Relaxed surfaces of PtBi2 (P-3m1)

Miller indices refer to the conventional cell with roughly a = 4.1 Å, c = 5.6 Å. A slab's termination, or an adsorbate's site, needn't be the most stable one. Unless it was free, the lattice is the bulk crystal's, which may come from another functional.

A (0001) slab (4 Bi and 2 Pt atoms), relaxed in RPBE:
6
Lattice="4.1444 0 0 -2.0722 3.5892 0 0 0 22.9134" pbc="T T F"
Bi 2.072 1.196 7.129
Pt 0 0 8.546
Bi 0 2.393 9.994
Bi 2.072 1.196 12.92
Pt 0 0 14.368
Bi 0 2.393 15.785

A (0001) slab with H added as an adsorbate (12 Bi, 1 H and 6 Pt atoms), relaxed in RPBE with the first 9 atoms held:
19
Lattice="0 7.1783 0 -6.2166 3.5892 0 0 0 22.9134" pbc="T T F"
Bi -2.072 1.196 5.879
Bi -4.144 4.786 5.879
Bi 0 4.786 5.879
Pt 0 0 7.296
Pt -2.072 3.589 7.296
Pt -4.144 7.178 7.296
Bi -4.144 2.393 8.744
Bi 0 2.393 8.744
Bi -2.072 5.982 8.744
Bi -1.906 1.103 11.818
Bi -4.296 4.698 11.811
Bi -6.214 8.566 11.818
Pt -2.07 3.59 13.086
Pt -4.142 7.18 13.086
Pt -6.205 3.596 13.678
Bi -3.93 2.272 14.67
Bi -2.267 5.87 14.663
Bi -6.214 6.228 14.67
H -6.173 3.615 15.287

A (0001) slab with CO added as an adsorbate (12 Bi, 1 C, 1 O and 6 Pt atoms), relaxed in RPBE with the first 9 atoms held:
20
Lattice="0 7.1783 0 -6.2166 3.5892 0 0 0 22.9134" pbc="T T F"
Bi -2.072 1.196 5.879
Bi -4.144 4.786 5.879
Bi 0 4.786 5.879
Pt 0 0 7.296
Pt -2.072 3.589 7.296
Pt -4.144 7.178 7.296
Bi -4.144 2.393 8.744
Bi 0 2.393 8.744
Bi -2.072 5.982 8.744
Bi -2.066 1.201 11.749
Bi -4.141 4.787 11.752
Bi -6.214 8.377 11.751
Pt -6.215 3.591 13.183
Pt -2.069 3.592 13.184
Pt -4.138 7.182 13.178
Bi -4.142 2.395 14.601
Bi -6.209 5.986 14.597
Bi -2.07 5.985 14.603
C -2.268 8.477 18.921
O -1.244 1.744 19.149

A (0001) slab (12 Bi and 6 Pt atoms), relaxed in RPBE with the first 9 atoms held:
18
Lattice="0 7.1783 0 -6.2166 3.5892 0 0 0 22.9134" pbc="T T F"
Bi -2.072 1.196 5.879
Bi -4.144 4.786 5.879
Bi 0 4.786 5.879
Pt 0 0 7.296
Pt -2.072 3.589 7.296
Pt -4.144 7.178 7.296
Bi -4.144 2.393 8.744
Bi 0 2.393 8.744
Bi -2.072 5.982 8.744
Bi -2.066 1.201 11.749
Bi -4.141 4.787 11.752
Bi -6.214 8.377 11.751
Pt -6.215 3.591 13.183
Pt -2.069 3.592 13.184
Pt -4.138 7.182 13.178
Bi -4.142 2.395 14.601
Bi -6.209 5.986 14.597
Bi -2.07 5.985 14.603
